Relaxed structures from a DFT study of interstitial Mo inside the layer in free-standing monolayer MoSSe (Janus 2H)

They can include metastable forms and reference structures, such as a clean host or a free molecule. Learned potentials proposed many of the starting structures, and made any amorphous part.

A slab (Mo37S36Se36), relaxed in HSE06:
109
Lattice="19.289 0 0 -9.6445 16.7047 0 0 0 19" pbc="T T F"
Se 0 2.183 7.688
Se -7.751 15.61 7.688
Se 7.751 15.61 7.688
Se 3.221 1.858 7.915
Se 6.44 1.86 7.884
Se 9.645 1.858 7.884
Se 12.85 1.86 7.884
Se 16.068 1.858 7.915
Se 4.832 4.644 7.884
Se 8.041 4.64 7.884
Se 11.248 4.64 7.884
Se 14.457 4.644 7.884
Se -1.635 4.7 7.893
Se 1.636 4.7 7.893
Se -3.22 7.439 7.878
Se 0 7.448 7.874
Se 3.221 7.439 7.878
Se 6.434 7.42 7.885
Se 9.645 7.418 7.884
Se 12.856 7.42 7.885
Se -4.811 10.193 7.878
Se -1.603 10.208 7.876
Se 1.604 10.208 7.876
Se 4.811 10.193 7.878
Se 8.037 10.196 7.885
Se 11.252 10.196 7.885
Se -6.389 12.935 7.894
Se 6.39 12.935 7.894
Se -3.192 12.978 7.874
Se 0 12.986 7.876
Se 3.193 12.978 7.874
Se 9.645 12.984 7.915
Se -4.754 15.768 7.894
Se -1.59 15.771 7.878
Se 1.59 15.771 7.878
Se 4.754 15.768 7.894
Mo -9.644 16.702 8.648
Mo -1.608 2.85 9.575
Mo 1.609 2.85 9.575
Mo 4.836 2.79 9.57
Mo 8.042 2.787 9.568
Mo 11.247 2.787 9.568
Mo 14.453 2.79 9.57
Mo -3.234 5.6 9.57
Mo 0 5.615 9.565
Mo 3.235 5.6 9.57
Mo 6.436 5.568 9.568
Mo 9.645 5.566 9.568
Mo 12.853 5.568 9.568
Mo 8.039 8.344 9.568
Mo 11.25 8.344 9.568
Mo -4.821 8.351 9.566
Mo -1.607 8.363 9.563
Mo 1.607 8.363 9.563
Mo 4.821 8.351 9.566
Mo -6.41 11.1 9.57
Mo -3.203 11.128 9.563
Mo 0 11.134 9.562
Mo 3.204 11.128 9.563
Mo 6.41 11.1 9.571
Mo 9.645 11.119 9.571
Mo -7.978 13.884 9.576
Mo -4.78 13.894 9.565
Mo -1.596 13.912 9.563
Mo 1.597 13.912 9.563
Mo 4.78 13.894 9.565
Mo 7.978 13.884 9.576
Mo -6.37 16.67 9.576
Mo -3.175 16.703 9.57
Mo 0 16.701 9.566
Mo 3.175 16.703 9.57
Mo 6.37 16.67 9.576
Mo -9.644 16.702 10.796
S 3.222 1.858 11.051
S 6.442 1.859 11.086
S 9.645 1.856 11.083
S 12.847 1.859 11.086
S 16.067 1.858 11.051
S 4.833 4.646 11.086
S 8.041 4.64 11.085
S 11.248 4.64 11.085
S 14.457 4.646 11.086
S -1.631 4.707 11.079
S 1.632 4.707 11.079
S -3.217 7.443 11.087
S 3.218 7.443 11.087
S 6.431 7.422 11.083
S 9.645 7.418 11.085
S 12.858 7.422 11.083
S 0 7.452 11.088
S -4.805 10.193 11.087
S -1.602 10.209 11.083
S 1.602 10.209 11.083
S 4.805 10.193 11.087
S 8.035 10.194 11.087
S 11.254 10.194 11.087
S -6.381 12.935 11.079
S 6.381 12.935 11.079
S -3.189 12.976 11.088
S 0 12.984 11.083
S 3.189 12.976 11.088
S 9.645 12.983 11.051
S -4.749 15.761 11.079
S -1.587 15.766 11.087
S 1.588 15.766 11.087
S 4.75 15.761 11.079
S 0 2.233 11.311
S -7.708 15.585 11.312
S 7.708 15.585 11.312

A slab (Mo37S36Se36, charge -1, net moment 1 μB), relaxed in HSE06:
109
Lattice="19.289 0 0 -9.6445 16.7047 0 0 0 19" pbc="T T F"
Se -7.822 15.653 7.536
Se 3.214 7.444 7.732
Se 1.578 10.226 7.745
Se 4.805 10.2 7.732
Se 3.196 1.904 7.808
Se 6.455 1.86 7.801
Se 9.697 1.859 7.847
Se 4.848 4.636 7.769
Se 8.083 4.625 7.801
Se 1.609 4.687 7.821
Se -3.23 7.416 7.842
Se 6.457 7.408 7.755
Se 9.681 7.392 7.801
Se 12.883 7.377 7.847
Se -0.021 7.454 7.781
Se -4.831 10.197 7.805
Se -1.635 10.222 7.781
Se 8.053 10.188 7.769
Se 11.261 10.184 7.801
Se -6.43 12.961 7.791
Se -3.228 13 7.785
Se -0.025 13.01 7.781
Se 3.178 12.996 7.782
Se 6.39 12.968 7.821
Se 9.594 12.985 7.808
Se -4.795 15.793 7.791
Se -1.602 15.791 7.806
Se 1.607 15.794 7.842
Se 12.954 1.855 7.942
Se -0.011 2.015 7.895
Se 11.309 4.607 7.869
Se 14.515 4.559 7.942
Se -1.616 4.668 7.896
Se 7.894 15.707 7.895
Se 4.794 15.771 7.897
Se 16.208 1.779 8.116
Mo -9.494 16.618 9.142
Mo 3.208 0.011 9.432
Mo 3.254 5.627 9.44
Mo 1.61 8.385 9.433
Mo 4.825 8.351 9.416
Mo 3.187 11.118 9.433
Mo 6.399 11.074 9.44
Mo 11.239 13.922 9.432
Mo 6.439 0.008 9.487
Mo 4.843 2.793 9.471
Mo 8.056 2.784 9.497
Mo 6.452 5.567 9.452
Mo 9.667 5.556 9.505
Mo 0.011 5.67 9.517
Mo 8.05 8.334 9.452
Mo 11.262 8.336 9.497
Mo -4.823 8.37 9.515
Mo -1.609 8.393 9.484
Mo -0.019 11.148 9.451
Mo 9.647 11.115 9.471
Mo 12.857 11.125 9.486
Mo -3.228 11.152 9.475
Mo -4.83 13.925 9.464
Mo -1.627 13.924 9.475
Mo 1.571 13.902 9.484
Mo 4.74 13.86 9.517
Mo -0.015 16.697 9.515
Mo 11.28 2.769 9.568
Mo 1.653 2.891 9.559
Mo -3.204 5.62 9.581
Mo 12.886 5.552 9.568
Mo 7.968 13.828 9.559
Mo 3.175 16.67 9.581
Mo 14.527 2.75 9.674
Mo -1.492 3.011 9.753
Mo 6.291 16.492 9.753
S 3.233 7.47 10.946
S 4.792 10.17 10.946
S -8.148 15.841 10.91
Mo 18.421 0.502 11.019
S 9.632 1.845 11.039
S 3.248 1.853 10.984
S 6.434 1.864 11
S 8.036 4.646 11
S 4.842 4.664 10.966
S 1.697 4.8 10.996
S 6.426 7.427 10.951
S 9.639 7.422 11
S 12.863 7.441 11.039
S -3.208 7.508 11.043
S 0.03 7.525 11.001
S -4.824 10.236 11.012
S -1.612 10.245 10.99
S 1.594 10.216 10.957
S 8.027 10.18 10.966
S 11.247 10.201 11
S 6.336 12.836 10.996
S 3.142 12.917 11.001
S -6.453 13.009 10.969
S -3.235 13.004 10.992
S -0.034 12.978 10.99
S 9.664 12.966 10.984
S 1.538 15.729 11.043
S -4.847 15.789 10.969
S -1.632 15.765 11.012
S 12.855 1.823 11.119
S 11.251 4.641 11.061
S 14.493 4.661 11.119
S 16.224 1.77 11.198
S -1.577 4.893 11.15
S 4.618 15.624 11.151
S 0.156 2.52 11.464
S 7.541 15.31 11.464

A slab (Mo37S36Se36, charge -1, net moment 1 μB), relaxed in HSE06:
109
Lattice="19.289 0 0 -9.6445 16.7047 0 0 0 19" pbc="T T F"
Se -0.048 2.229 7.681
Se -7.72 15.544 7.665
Se 7.827 15.66 7.761
Se 3.189 1.84 7.914
Se 6.426 1.854 7.888
Se 9.64 1.858 7.895
Se 12.85 1.864 7.902
Se 16.061 1.867 7.931
Se 4.819 4.637 7.888
Se 8.033 4.638 7.895
Se 11.244 4.641 7.903
Se 14.451 4.649 7.908
Se -1.654 4.714 7.913
Se 1.621 4.719 7.885
Se -3.225 7.444 7.899
Se 3.218 7.447 7.883
Se 6.429 7.42 7.894
Se 9.641 7.418 7.903
Se 12.852 7.421 7.909
Se -0.006 7.458 7.884
Se -4.809 10.189 7.899
Se -1.602 10.21 7.89
Se 1.607 10.216 7.883
Se 4.816 10.202 7.885
Se 8.04 10.199 7.902
Se 11.252 10.191 7.907
Se -6.384 12.913 7.912
Se -3.185 12.969 7.883
Se 0.007 12.987 7.883
Se 3.204 12.986 7.884
Se 6.405 12.954 7.899
Se 9.648 12.981 7.931
Se -4.742 15.748 7.886
Se -1.584 15.767 7.883
Se 1.599 15.774 7.886
Se 4.775 15.777 7.901
Mo 0.129 0.057 8.642
Mo 4.814 2.778 9.567
Mo 8.03 2.781 9.574
Mo 11.239 2.785 9.582
Mo 14.449 2.797 9.592
Mo -1.628 2.868 9.597
Mo 1.575 2.878 9.56
Mo -0.004 5.629 9.574
Mo 3.224 5.606 9.569
Mo 6.423 5.564 9.573
Mo 9.635 5.563 9.583
Mo 12.845 5.569 9.591
Mo 16.045 5.613 9.594
Mo 8.032 8.343 9.581
Mo 11.245 8.342 9.59
Mo -4.821 8.353 9.59
Mo -1.607 8.37 9.579
Mo 1.606 8.372 9.57
Mo 4.819 8.356 9.572
Mo -3.198 11.127 9.579
Mo 0.005 11.138 9.571
Mo 3.208 11.134 9.57
Mo 6.409 11.111 9.579
Mo 9.648 11.118 9.59
Mo 12.885 11.088 9.594
Mo -7.969 13.867 9.594
Mo -4.768 13.885 9.573
Mo -1.59 13.909 9.57
Mo 1.602 13.915 9.57
Mo 4.792 13.904 9.574
Mo 7.986 13.872 9.59
Mo -6.365 16.627 9.56
Mo -3.175 16.694 9.57
Mo 0.002 16.699 9.573
Mo 3.181 16.7 9.58
Mo 6.36 16.69 9.593
Mo 0.051 0.019 10.829
S 3.181 1.836 11.03
S 6.421 1.851 11.084
S 9.633 1.851 11.091
S 12.841 1.855 11.099
S 16.061 1.866 11.077
S 4.813 4.635 11.083
S 8.024 4.634 11.092
S 11.237 4.637 11.102
S -1.636 4.725 11.097
S 1.624 4.714 11.081
S 14.45 4.651 11.11
S 3.215 7.446 11.09
S 6.42 7.417 11.09
S 9.633 7.415 11.101
S 12.854 7.422 11.105
S -3.215 7.453 11.11
S 0.003 7.461 11.099
S -4.797 10.193 11.11
S -1.593 10.215 11.097
S 1.608 10.216 11.091
S 4.806 10.199 11.093
S 8.028 10.196 11.097
S 11.253 10.19 11.109
S -6.368 12.925 11.094
S 6.386 12.944 11.095
S -3.179 12.975 11.1
S 0.008 12.987 11.091
S 3.198 12.982 11.093
S 9.647 12.983 11.073
S -4.746 15.752 11.08
S -1.587 15.764 11.091
S 1.591 15.766 11.095
S 4.757 15.764 11.095
S -0.015 2.257 11.325
S -7.684 15.558 11.335
S 7.75 15.614 11.276

A slab (Mo37S36Se36), relaxed in HSE06:
109
Lattice="19.289 0 0 -9.6445 16.7047 0 0 0 19" pbc="T T F"
Se -7.865 15.678 7.564
Se 3.216 7.449 7.714
Se 6.462 7.406 7.738
Se 1.574 10.228 7.734
Se 4.802 10.195 7.715
Se 3.212 1.906 7.787
Se 6.461 1.859 7.791
Se 9.702 1.857 7.837
Se 0.014 2.046 7.824
Se 4.858 4.639 7.75
Se 8.09 4.622 7.788
Se 1.621 4.701 7.795
Se -3.23 7.413 7.832
Se 9.687 7.387 7.788
Se 12.887 7.374 7.837
Se -0.022 7.457 7.766
Se -4.836 10.2 7.802
Se -1.641 10.225 7.776
Se 8.056 10.178 7.751
Se 11.265 10.179 7.791
Se -6.446 12.973 7.792
Se -3.241 13.008 7.787
Se -0.031 13.014 7.776
Se 3.176 12.996 7.767
Se 6.384 12.95 7.796
Se 9.599 12.97 7.787
Se 7.879 15.67 7.824
Se -4.814 15.801 7.793
Se -1.607 15.793 7.803
Se 1.61 15.795 7.832
Se 12.962 1.857 7.929
Se 11.315 4.604 7.858
Se 14.517 4.551 7.929
Se -1.613 4.658 7.886
Se 4.804 15.772 7.887
Se 16.216 1.774 8.106
Mo -9.583 16.669 9.07
Mo 3.183 0.04 9.43
Mo 3.262 5.629 9.421
Mo 6.458 5.566 9.437
Mo 4.828 8.349 9.4
Mo 8.053 8.329 9.438
Mo 1.61 8.384 9.419
Mo -0.021 11.149 9.444
Mo 3.189 11.119 9.419
Mo 6.4 11.065 9.422
Mo 11.202 13.928 9.43
Mo 6.429 0.013 9.481
Mo 4.847 2.799 9.457
Mo 8.061 2.784 9.487
Mo 1.668 2.895 9.529
Mo 9.672 5.552 9.494
Mo 0.019 5.664 9.497
Mo 11.264 8.331 9.487
Mo -4.824 8.365 9.508
Mo -1.609 8.388 9.474
Mo 9.645 11.107 9.458
Mo 12.848 11.13 9.481
Mo -3.234 11.154 9.473
Mo 7.971 13.813 9.529
Mo -4.848 13.935 9.466
Mo -1.632 13.929 9.473
Mo 1.576 13.904 9.475
Mo 4.749 13.856 9.498
Mo -0.012 16.7 9.508
Mo 11.287 2.768 9.559
Mo 12.891 5.546 9.559
Mo -3.203 5.604 9.564
Mo 3.19 16.677 9.565
Mo 14.537 2.744 9.663
Mo -1.452 2.965 9.723
Mo 6.35 16.48 9.724
S 6.429 7.424 10.936
S 3.237 7.469 10.931
S 1.596 10.215 10.945
S 4.794 10.167 10.931
S -8.25 15.899 10.862
S 9.637 1.847 11.032
S 3.25 1.874 10.977
S 6.436 1.87 10.992
S 8.04 4.647 10.989
S 4.847 4.669 10.952
S 1.708 4.8 10.975
S 9.64 7.418 10.989
S 12.864 7.436 11.032
S -3.205 7.494 11.031
S 0.032 7.517 10.987
S -4.831 10.235 11.006
S -1.614 10.242 10.982
S 8.025 10.172 10.952
S 11.243 10.196 10.992
S 6.342 12.825 10.976
S 3.15 12.919 10.987
S -6.478 13.021 10.964
S -3.245 13.01 10.989
S -0.033 12.981 10.982
S 9.647 12.952 10.977
S 1.552 15.734 11.031
S -4.871 15.804 10.964
S -1.635 15.771 11.006
Mo 18.452 0.484 11.084
S 12.866 1.822 11.109
S 11.254 4.639 11.054
S 14.5 4.651 11.108
S -1.568 4.859 11.113
S 4.652 15.633 11.113
S 16.268 1.744 11.213
S 0.184 2.518 11.436
S 7.557 15.287 11.436

A slab (Mo37S36Se36, charge -2), relaxed in HSE06:
109
Lattice="19.289 0 0 -9.6445 16.7047 0 0 0 19" pbc="T T F"
Se -7.595 15.708 7.667
Se 7.596 15.708 7.667
Se -3.207 7.406 7.811
Se 0 7.392 7.819
Se 3.208 7.406 7.811
Se 6.434 7.439 7.818
Se 12.855 7.439 7.818
Se 9.645 7.453 7.818
Se -4.783 10.192 7.805
Se -1.591 10.191 7.812
Se 1.591 10.191 7.812
Se 4.783 10.192 7.805
Se 8.04 10.266 7.801
Se 11.25 10.266 7.801
Se -6.298 12.955 7.791
Se -3.152 12.986 7.833
Se 0 12.988 7.843
Se 3.152 12.986 7.833
Se 6.299 12.955 7.791
Se 0 1.762 7.92
Se 3.245 1.849 7.928
Se 16.044 1.849 7.928
Se 6.454 1.871 7.89
Se 9.645 1.872 7.884
Se 12.836 1.871 7.89
Se -1.612 4.597 7.857
Se 1.612 4.597 7.857
Se 4.838 4.634 7.857
Se 14.451 4.634 7.857
Se 8.045 4.654 7.853
Se 11.245 4.654 7.853
Se 9.645 13.177 7.864
Se -4.7 15.797 7.902
Se -1.576 15.786 7.877
Se 1.576 15.786 7.877
Se 4.7 15.797 7.902
Mo 9.645 16.102 8.856
Mo -3.216 5.585 9.517
Mo 0 5.563 9.521
Mo 3.216 5.585 9.517
Mo 6.441 5.601 9.521
Mo 9.645 5.609 9.521
Mo 12.849 5.601 9.521
Mo -1.602 8.34 9.495
Mo 1.602 8.34 9.495
Mo -4.806 8.351 9.491
Mo 4.806 8.351 9.491
Mo 8.038 8.4 9.486
Mo 11.251 8.4 9.486
Mo -6.376 11.124 9.487
Mo -3.179 11.117 9.502
Mo 0 11.115 9.508
Mo 3.179 11.117 9.502
Mo 6.376 11.124 9.487
Mo 9.645 11.219 9.472
Mo -7.808 13.93 9.48
Mo -4.728 13.882 9.532
Mo -1.577 13.905 9.543
Mo 1.577 13.905 9.543
Mo 4.729 13.882 9.532
Mo 7.808 13.93 9.48
Mo 6.509 0.008 9.585
Mo 9.645 0.006 9.57
Mo 12.78 0.008 9.585
Mo 1.653 2.817 9.59
Mo 4.858 2.807 9.575
Mo 8.051 2.815 9.56
Mo 11.238 2.816 9.56
Mo 14.431 2.807 9.575
Mo 17.636 2.817 9.59
Mo -6.282 16.698 9.611
Mo 6.282 16.698 9.611
S 9.645 13.126 10.909
S 4.836 4.691 11.048
S 8.045 4.694 11.049
S 11.244 4.694 11.049
S 14.454 4.691 11.048
S -3.211 7.437 11.019
S 0 7.423 11.019
S 3.211 7.437 11.019
S 6.438 7.472 11.011
S 9.645 7.488 11.008
S 12.852 7.472 11.011
S -4.793 10.19 11.01
S -1.595 10.18 11.022
S 1.595 10.18 11.022
S 4.793 10.19 11.01
S 8.045 10.27 10.984
S 11.245 10.27 10.984
S -6.321 12.921 11.04
S 6.321 12.921 11.04
Mo 9.644 16.61 10.953
S 3.266 1.879 11.087
S 6.468 1.884 11.09
S 9.645 1.882 11.078
S 12.821 1.884 11.09
S 16.023 1.879 11.087
S -1.631 4.698 11.058
S 1.631 4.698 11.058
S -3.159 12.944 11.054
S 0 12.95 11.054
S 3.159 12.944 11.054
S -4.685 15.736 11.088
S 4.685 15.736 11.088
S -1.565 15.751 11.091
S 1.565 15.751 11.091
S 0 2.157 11.232
S -7.627 15.567 11.333
S 7.627 15.567 11.333

A slab (Mo37S36Se36, charge -2), relaxed in HSE06:
109
Lattice="19.289 0 0 -9.6445 16.7047 0 0 0 19" pbc="T T F"
Se -7.778 15.627 7.51
Se 3.213 7.43 7.744
Se 1.595 10.215 7.74
Se 4.817 10.207 7.744
Se -6.398 12.936 7.749
Se -3.198 12.983 7.743
Se -4.757 15.777 7.749
Se 3.17 1.898 7.824
Se 6.443 1.864 7.785
Se 9.686 1.862 7.824
Se 4.83 4.633 7.778
Se 8.067 4.632 7.792
Se 1.593 4.654 7.849
Se -3.224 7.414 7.822
Se -0.012 7.438 7.783
Se 6.449 7.413 7.76
Se 9.667 7.403 7.792
Se 12.874 7.385 7.824
Se -4.818 10.186 7.77
Se -1.615 10.208 7.755
Se 8.047 10.206 7.778
Se 11.251 10.193 7.784
Se -0.004 12.999 7.755
Se 3.197 12.997 7.783
Se 6.41 12.998 7.849
Se 9.586 13.01 7.824
Se -1.586 15.784 7.771
Se 1.612 15.79 7.822
Se 12.934 1.854 7.928
Se 11.295 4.615 7.851
Se 14.505 4.577 7.928
Se -1.619 4.665 7.896
Se 4.795 15.774 7.896
Se -0.048 1.965 8.003
Se 7.919 15.764 8.002
Se 16.175 1.798 8.127
Mo -9.365 16.544 9.229
Mo 1.611 8.382 9.435
Mo 4.823 8.352 9.425
Mo -3.211 11.142 9.44
Mo -0.01 11.142 9.432
Mo 3.191 11.118 9.435
Mo -7.978 13.893 9.411
Mo -4.792 13.903 9.422
Mo -1.61 13.914 9.441
Mo -6.376 16.668 9.412
Mo 4.836 2.782 9.47
Mo 8.047 2.782 9.479
Mo 11.261 2.773 9.547
Mo 3.242 5.616 9.458
Mo 6.443 5.566 9.453
Mo 9.656 5.562 9.491
Mo 12.873 5.566 9.547
Mo -0.001 5.668 9.532
Mo 8.045 8.342 9.453
Mo 11.258 8.345 9.478
Mo -4.821 8.372 9.487
Mo -1.606 8.394 9.469
Mo -6.41 11.114 9.455
Mo 6.402 11.089 9.457
Mo 9.653 11.126 9.469
Mo 1.572 13.899 9.469
Mo 4.735 13.872 9.532
Mo -3.185 16.699 9.456
Mo -0.017 16.693 9.488
Mo 1.632 2.877 9.6
Mo -3.208 5.638 9.573
Mo 7.969 13.853 9.6
Mo 3.158 16.664 9.573
Mo 14.49 2.771 9.667
Mo -1.565 3.051 9.784
Mo 6.22 16.534 9.784
Mo 18.346 0.545 10.87
S -6.395 12.977 10.946
S -7.967 15.736 10.935
S -4.792 15.754 10.946
S 3.256 1.812 10.978
S 6.437 1.847 10.981
S 9.621 1.84 11.017
S 8.033 4.642 10.988
S 11.241 4.646 11.04
S 4.838 4.651 10.971
S 1.677 4.793 11.02
S 6.426 7.427 10.954
S 9.641 7.427 10.988
S -3.214 7.524 11.027
S 0.023 7.532 11
S 3.229 7.468 10.955
S 12.861 7.453 11.017
S -4.808 10.233 10.982
S -1.606 10.246 10.968
S 1.593 10.217 10.952
S 4.792 10.175 10.955
S 8.036 10.189 10.971
S 11.263 10.207 10.981
S 3.133 12.918 11
S 6.333 12.856 11.02
S -3.21 12.99 10.957
S -0.031 12.973 10.968
S 9.703 12.979 10.978
S 1.522 15.726 11.027
S -1.621 15.752 10.982
S 12.82 1.827 11.105
S 14.472 4.688 11.104
S 16.119 1.83 11.2
S -1.602 4.932 11.177
S 4.573 15.626 11.177
S 0.1 2.507 11.49
S 7.524 15.365 11.49

A slab (Mo37S36Se36, charge +2), relaxed in rev-vdW-DF2:
109
Lattice="19.416 0 0 -9.708 16.8147 0 0 0 19" pbc="T T F"
Se 0 2.265 7.727
Se -7.745 15.681 7.727
Se 7.746 15.681 7.727
Se 3.258 1.88 7.913
Se 6.493 1.881 7.883
Se 9.708 1.877 7.882
Se 12.924 1.881 7.883
Se 16.158 1.88 7.913
Se 4.876 4.681 7.883
Se 8.098 4.675 7.883
Se 11.318 4.675 7.883
Se 14.54 4.681 7.883
Se -1.666 4.768 7.89
Se 1.666 4.768 7.89
Se -3.248 7.497 7.878
Se 0 7.506 7.875
Se 3.248 7.497 7.878
Se 6.48 7.468 7.882
Se 9.708 7.463 7.883
Se 12.937 7.468 7.882
Se -4.839 10.252 7.878
Se -1.613 10.278 7.879
Se 1.614 10.278 7.879
Se 4.839 10.252 7.878
Se 8.092 10.251 7.883
Se 11.325 10.251 7.883
Se -6.411 12.987 7.89
Se 6.412 12.987 7.89
Se -3.206 13.061 7.875
Se 0 13.072 7.879
Se 3.207 13.061 7.875
Se 9.708 13.052 7.913
Se -4.745 15.873 7.89
Se -1.59 15.878 7.878
Se 1.591 15.878 7.878
Se 4.746 15.873 7.89
Mo 0.001 -0.001 8.512
Mo 6.526 0.01 9.597
Mo 9.708 0.007 9.596
Mo 12.89 0.01 9.597
Mo 4.877 2.815 9.597
Mo 8.099 2.811 9.596
Mo 11.317 2.811 9.596
Mo 14.54 2.815 9.597
Mo -1.624 2.891 9.598
Mo 1.624 2.891 9.598
Mo 3.272 5.646 9.597
Mo 6.485 5.608 9.596
Mo 9.708 5.604 9.596
Mo 12.932 5.608 9.596
Mo 16.144 5.646 9.597
Mo 0 5.659 9.59
Mo -1.62 8.419 9.593
Mo 1.621 8.419 9.593
Mo 4.861 8.403 9.596
Mo 8.094 8.394 9.596
Mo 11.323 8.394 9.596
Mo 14.555 8.403 9.596
Mo -3.226 11.201 9.593
Mo 0 11.209 9.593
Mo 3.227 11.201 9.593
Mo 6.454 11.157 9.597
Mo 9.708 11.183 9.597
Mo 12.962 11.157 9.597
Mo -8.016 13.962 9.598
Mo -4.807 13.985 9.59
Mo -1.606 14.008 9.593
Mo 1.607 14.008 9.593
Mo 4.807 13.985 9.59
Mo 8.016 13.962 9.598
Mo -6.392 16.775 9.598
Mo 6.393 16.775 9.598
Mo 0 -0.001 10.676
S 3.254 1.878 11.103
S 6.492 1.88 11.135
S 9.708 1.876 11.134
S 12.924 1.88 11.135
S 16.162 1.878 11.103
S 4.875 4.681 11.135
S 8.098 4.675 11.134
S 11.319 4.675 11.134
S 14.541 4.681 11.135
S -1.656 4.757 11.121
S 1.656 4.757 11.121
S -3.245 7.497 11.137
S 0 7.503 11.135
S 3.246 7.497 11.137
S 6.479 7.469 11.134
S 9.708 7.464 11.134
S 12.937 7.469 11.134
S -4.837 10.255 11.137
S -1.613 10.278 11.133
S 1.614 10.278 11.133
S 4.838 10.255 11.137
S 8.091 10.252 11.135
S 11.325 10.252 11.135
S -6.416 13.001 11.121
S 6.416 13.001 11.121
S -3.209 13.062 11.135
S 0 13.072 11.133
S 3.21 13.062 11.135
S 9.708 13.057 11.103
S -4.76 15.87 11.121
S -1.592 15.876 11.137
S 1.593 15.876 11.137
S 4.76 15.87 11.121
S 0 2.236 11.273
S -7.77 15.696 11.273
S 7.771 15.696 11.273

A slab (Mo37S36Se36, charge +1, net moment 1 μB), relaxed in rev-vdW-DF2:
109
Lattice="19.416 0 0 -9.708 16.8147 0 0 0 19" pbc="T T F"
Se 0 2.239 7.696
Se -7.77 15.696 7.696
Se 7.773 15.697 7.696
Se 3.25 1.876 7.907
Se 6.488 1.878 7.879
Se 9.709 1.875 7.88
Se 12.93 1.878 7.879
Se 16.167 1.877 7.907
Se 4.871 4.679 7.879
Se 8.097 4.675 7.88
Se 11.321 4.675 7.88
Se 14.547 4.68 7.879
Se -1.656 4.755 7.885
Se 1.657 4.755 7.885
Se -3.244 7.495 7.874
Se 0.001 7.505 7.87
Se 3.246 7.495 7.874
Se 6.479 7.47 7.88
Se 9.709 7.467 7.88
Se 12.939 7.47 7.88
Se -4.839 10.258 7.874
Se -1.612 10.279 7.874
Se 1.615 10.279 7.874
Se 4.841 10.258 7.874
Se 8.092 10.258 7.879
Se 11.326 10.258 7.879
Se -6.418 13.003 7.886
Se 6.421 13.004 7.886
Se -3.208 13.063 7.87
Se 0.001 13.074 7.874
Se 3.21 13.063 7.87
Se 9.709 13.063 7.907
Se -4.762 15.873 7.886
Se -1.594 15.878 7.874
Se 1.596 15.878 7.874
Se 4.764 15.873 7.886
Mo 0.002 0.002 8.561
Mo 6.52 0.006 9.591
Mo 9.709 0.004 9.59
Mo 12.898 0.006 9.591
Mo 4.872 2.813 9.59
Mo 8.097 2.81 9.591
Mo 11.32 2.81 9.591
Mo 14.545 2.813 9.59
Mo -1.618 2.882 9.59
Mo 1.619 2.881 9.59
Mo 3.265 5.644 9.591
Mo 6.482 5.608 9.59
Mo 9.709 5.605 9.591
Mo 12.936 5.608 9.591
Mo 16.153 5.644 9.591
Mo 0.001 5.658 9.584
Mo -1.618 8.421 9.587
Mo 1.62 8.421 9.587
Mo 4.858 8.406 9.59
Mo 8.094 8.399 9.591
Mo 11.324 8.399 9.591
Mo 14.56 8.406 9.59
Mo -3.225 11.203 9.587
Mo 0.001 11.21 9.586
Mo 3.227 11.203 9.587
Mo 6.454 11.167 9.591
Mo 9.709 11.19 9.59
Mo 12.964 11.167 9.591
Mo -8.021 13.973 9.59
Mo -4.808 13.987 9.585
Mo -1.605 14.007 9.587
Mo 1.608 14.008 9.587
Mo 4.81 13.987 9.585
Mo 8.024 13.974 9.59
Mo -6.403 16.776 9.59
Mo 6.406 16.777 9.59
Mo 0.002 0.001 10.734
S 3.246 1.874 11.09
S 6.487 1.877 11.127
S 9.709 1.874 11.126
S 12.93 1.877 11.127
S 16.172 1.874 11.09
S -1.647 4.749 11.115
S 1.649 4.748 11.115
S 4.869 4.679 11.127
S 8.096 4.674 11.127
S 11.321 4.674 11.127
S 14.548 4.68 11.127
S -3.241 7.496 11.129
S 0.001 7.504 11.129
S 3.243 7.496 11.129
S 6.477 7.471 11.126
S 9.709 7.467 11.127
S 12.941 7.471 11.126
S -4.836 10.26 11.129
S -1.612 10.279 11.126
S 1.614 10.279 11.126
S 4.839 10.26 11.129
S 8.091 10.259 11.127
S 11.327 10.259 11.127
S -6.419 13.014 11.115
S 6.422 13.014 11.115
S -3.209 13.064 11.129
S 0.001 13.073 11.126
S 3.211 13.064 11.129
S 9.709 13.068 11.09
S -4.771 15.869 11.115
S -1.595 15.875 11.129
S 1.597 15.875 11.129
S 4.774 15.869 11.115
S 0 2.241 11.303
S -7.767 15.694 11.304
S 7.77 15.696 11.304
